Relaxed surfaces of Zr5CuSb3 (P63/mcm)

Miller indices refer to the conventional cell with roughly a = 8.6 Å, c = 5.8 Å. A slab's termination, or an adsorbate's site, needn't be the most stable one. Unless it was free, the lattice is the bulk crystal's, which may come from another functional.

A (10-10) slab (4 Cu, 12 Sb and 20 Zr atoms), relaxed in RPBE:
36
Lattice="5.8815 0 0 0 8.6868 0 0 0 28.3161" pbc="T T F"
Sb 1.47 2.577 7.39
Sb 4.411 6.11 7.39
Zr 0 0 8.032
Zr 2.941 0 8.032
Zr 4.411 3.191 8.383
Zr 1.47 5.496 8.383
Cu 0 4.343 10.335
Cu 2.941 4.343 10.335
Sb 4.411 1.027 10.426
Zr 1.47 2.037 10.397
Zr 4.411 6.65 10.397
Sb 1.47 7.66 10.426
Zr 4.411 3.218 12.384
Zr 1.47 5.469 12.384
Zr 0 0 12.916
Zr 2.941 0 12.916
Sb 1.47 2.659 13.299
Sb 4.411 6.028 13.299
Sb 4.411 1.685 15.017
Sb 1.47 7.002 15.017
Zr 0 4.343 15.4
Zr 2.941 4.343 15.4
Zr 1.47 1.125 15.932
Zr 4.411 7.561 15.932
Zr 4.411 2.306 17.919
Sb 1.47 3.316 17.89
Sb 4.411 5.371 17.89
Zr 1.47 6.381 17.919
Cu 0 0 17.982
Cu 2.941 0 17.982
Zr 1.47 1.152 19.933
Zr 4.411 7.535 19.933
Zr 0 4.343 20.284
Zr 2.941 4.343 20.284
Sb 4.411 1.766 20.926
Sb 1.47 6.92 20.926

A (10-10) slab with H added as an adsorbate (8 Cu, 1 H, 24 Sb and 40 Zr atoms), relaxed in RPBE with the first 36 atoms held:
73
Lattice="5.8815 8.6868 0 -5.8815 8.6868 0 0 0 28.3161" pbc="T T F"
Sb 1.47 2.577 6.14
Sb -1.47 6.11 6.14
Sb 1.47 11.264 6.14
Sb -1.47 14.797 6.14
Zr 0 0 6.782
Zr -2.941 8.687 6.782
Zr 0 8.687 6.782
Zr 2.941 8.687 6.782
Zr -1.47 3.191 7.133
Zr 1.47 5.496 7.133
Zr -1.47 11.878 7.133
Zr 1.47 14.183 7.133
Cu -2.941 4.343 9.085
Cu 0 4.343 9.085
Cu 2.941 4.343 9.085
Zr -1.47 6.65 9.147
Zr 4.411 6.65 9.147
Zr -4.411 10.724 9.147
Zr 1.47 10.724 9.147
Cu 0 13.03 9.085
Sb -4.411 7.66 9.176
Sb 1.47 7.66 9.176
Sb -1.47 9.714 9.176
Sb 4.411 9.714 9.176
Zr -1.47 3.218 11.134
Zr 1.47 5.469 11.134
Zr -1.47 11.905 11.134
Zr 1.47 14.156 11.134
Zr 0 0 11.666
Zr -2.941 8.687 11.666
Zr 0 8.687 11.666
Zr 2.941 8.687 11.666
Sb 1.47 2.659 12.049
Sb -1.47 6.028 12.049
Sb 1.47 11.346 12.049
Sb -1.47 14.715 12.049
Sb -4.411 7.004 13.767
Sb 1.47 6.995 13.756
Sb -1.472 10.37 13.767
Sb 4.413 10.37 13.766
Zr -2.939 4.345 14.147
Zr -0.002 13.032 14.147
Zr 0 4.341 14.153
Zr -2.941 13.027 14.153
Zr -1.451 7.564 14.692
Zr 4.392 7.564 14.692
Zr -4.411 9.811 14.684
Zr 1.471 9.801 14.671
Sb 1.471 3.31 16.641
Sb -1.466 5.366 16.645
Zr 1.47 6.366 16.645
Sb 1.471 11.996 16.615
Sb -1.474 14.053 16.645
Zr -1.472 2.301 16.669
Cu -2.931 8.676 16.723
Cu 5.872 8.676 16.723
Zr -1.468 10.988 16.669
Zr 1.47 15.061 16.66
Cu 0.041 8.703 16.77
Cu 2.9 8.703 16.77
Zr -1.467 7.523 18.683
Zr 4.408 7.522 18.683
Zr -4.411 9.811 18.667
Zr 1.47 9.917 18.784
Zr 0.013 4.349 19.04
Zr 2.929 4.349 19.04
Zr 0.007 12.985 19.019
Zr 2.935 12.986 19.02
Sb -4.411 6.884 19.66
Sb 1.47 6.941 19.652
Sb -1.547 10.438 19.67
Sb 4.488 10.437 19.67
H 1.47 11.749 19.913
